Relaxed surfaces of Ni3Sb5 (Cmc21)

Miller indices refer to the conventional cell with roughly a = 3.9 Å, b = 32.0 Å, c = 5.2 Å. A slab's termination, or an adsorbate's site, needn't be the most stable one. Unless it was free, the lattice is the bulk crystal's, which may come from another functional.

A (010) slab (6 Ni and 10 Sb atoms), relaxed in RPBE:
16
Lattice="3.9463 0 0 0 5.2161 0 0 0 29.3893" pbc="T T F"
Sb 0 1.117 7.184
Ni 1.973 5.155 8.282
Sb 0 3.577 8.817
Sb 1.973 1.239 10.407
Ni 0 2.682 11.282
Sb 1.973 4.064 12.31
Sb 0 1.586 13.581
Ni 1.973 0.187 14.518
Ni 1.973 2.795 14.871
Sb 0 4.194 15.808
Sb 1.973 1.456 17.079
Ni 0 0.074 18.107
Sb 1.973 3.847 18.982
Sb 0 0.969 20.572
Ni 1.973 2.547 21.107
Sb 0 3.725 22.205

A (010) slab with H added as an adsorbate (1 H, 12 Ni and 20 Sb atoms), relaxed in RPBE with the first 16 atoms held:
33
Lattice="3.9463 5.2161 0 -3.9463 5.2161 0 0 0 29.3893" pbc="T T F"
Sb 0 1.117 5.934
Sb 0 6.333 5.934
Ni -1.973 5.155 7.032
Ni 1.973 5.155 7.032
Sb 0 3.577 7.567
Sb 0 8.793 7.567
Sb -1.973 6.456 9.157
Sb 1.973 6.456 9.157
Ni 0 2.682 10.032
Ni 0 7.899 10.032
Sb -1.973 4.064 11.06
Sb 1.973 4.064 11.06
Sb 0 1.586 12.331
Sb 0 6.802 12.331
Ni -1.973 5.403 13.268
Ni 1.973 5.403 13.268
Ni -1.973 2.798 13.627
Ni 1.973 2.797 13.629
Sb -0.001 4.201 14.562
Sb 0.001 9.418 14.562
Sb 1.973 6.682 15.831
Sb -1.973 6.704 15.857
Ni -0.003 0.085 16.873
Ni 0.003 5.301 16.873
Sb 1.973 3.851 17.737
Sb -1.973 3.863 17.752
Sb -0.003 1.047 19.311
Sb 0.003 6.263 19.311
Ni 1.973 7.82 19.892
Ni 1.973 2.637 19.956
Sb -0.051 3.853 21.013
Sb 0.051 9.069 21.013
H -1.973 7.237 21.318

A (010) slab with H added as an adsorbate (1 H, 12 Ni and 20 Sb atoms), relaxed in RPBE with the first 16 atoms held:
33
Lattice="3.9463 5.2161 0 -3.9463 5.2161 0 0 0 29.3893" pbc="T T F"
Sb 0 1.117 5.934
Sb 0 6.333 5.934
Ni -1.973 5.155 7.032
Ni 1.973 5.155 7.032
Sb 0 3.577 7.567
Sb 0 8.793 7.567
Sb -1.973 6.456 9.157
Sb 1.973 6.456 9.157
Ni 0 2.682 10.032
Ni 0 7.899 10.032
Sb -1.973 4.064 11.06
Sb 1.973 4.064 11.06
Sb 0 1.586 12.331
Sb 0 6.802 12.331
Ni -1.973 5.403 13.268
Ni 1.973 5.403 13.268
Ni -1.966 2.798 13.624
Ni 1.966 2.798 13.624
Sb 0 9.408 14.548
Sb 0 4.208 14.59
Sb -1.982 6.684 15.836
Sb 1.982 6.684 15.836
Ni 0 0.076 16.842
Ni 0 5.326 16.903
Sb -1.984 3.862 17.732
Sb 1.984 3.862 17.732
Sb 0 1.011 19.298
Sb 0 6.366 19.306
Ni -1.963 2.635 19.924
Ni 1.963 2.635 19.924
Sb 0 3.926 20.918
Sb 0 9.04 21.033
H 0 4.526 22.554

A (010) slab with CO added as an adsorbate (1 C, 12 Ni, 1 O and 20 Sb atoms), relaxed in RPBE with the first 16 atoms held:
34
Lattice="3.9463 5.2161 0 -3.9463 5.2161 0 0 0 29.3893" pbc="T T F"
Sb 0 1.117 5.934
Sb 0 6.333 5.934
Ni -1.973 5.155 7.032
Ni 1.973 5.155 7.032
Sb 0 3.577 7.567
Sb 0 8.793 7.567
Sb -1.973 6.456 9.157
Sb 1.973 6.456 9.157
Ni 0 2.682 10.032
Ni 0 7.899 10.032
Sb -1.973 4.064 11.06
Sb 1.973 4.064 11.06
Sb 0 1.586 12.331
Sb 0 6.802 12.331
Ni -1.973 5.403 13.268
Ni 1.973 5.403 13.268
Ni 1.973 2.807 13.618
Ni -1.973 2.792 13.653
Sb 0 4.202 14.57
Sb 0 9.418 14.57
Sb -1.973 6.677 15.813
Sb 1.973 6.712 15.884
Ni 0.017 0.086 16.882
Ni -0.017 5.302 16.882
Sb 1.973 3.871 17.682
Sb -1.973 3.821 17.825
Sb 0.04 1.105 19.261
Sb -0.04 6.321 19.261
Ni 1.973 2.66 19.849
Ni 1.973 7.819 20.12
Sb 0.143 3.981 20.999
Sb -0.143 9.197 20.999
C 1.973 7.186 21.79
O 1.973 6.801 22.886
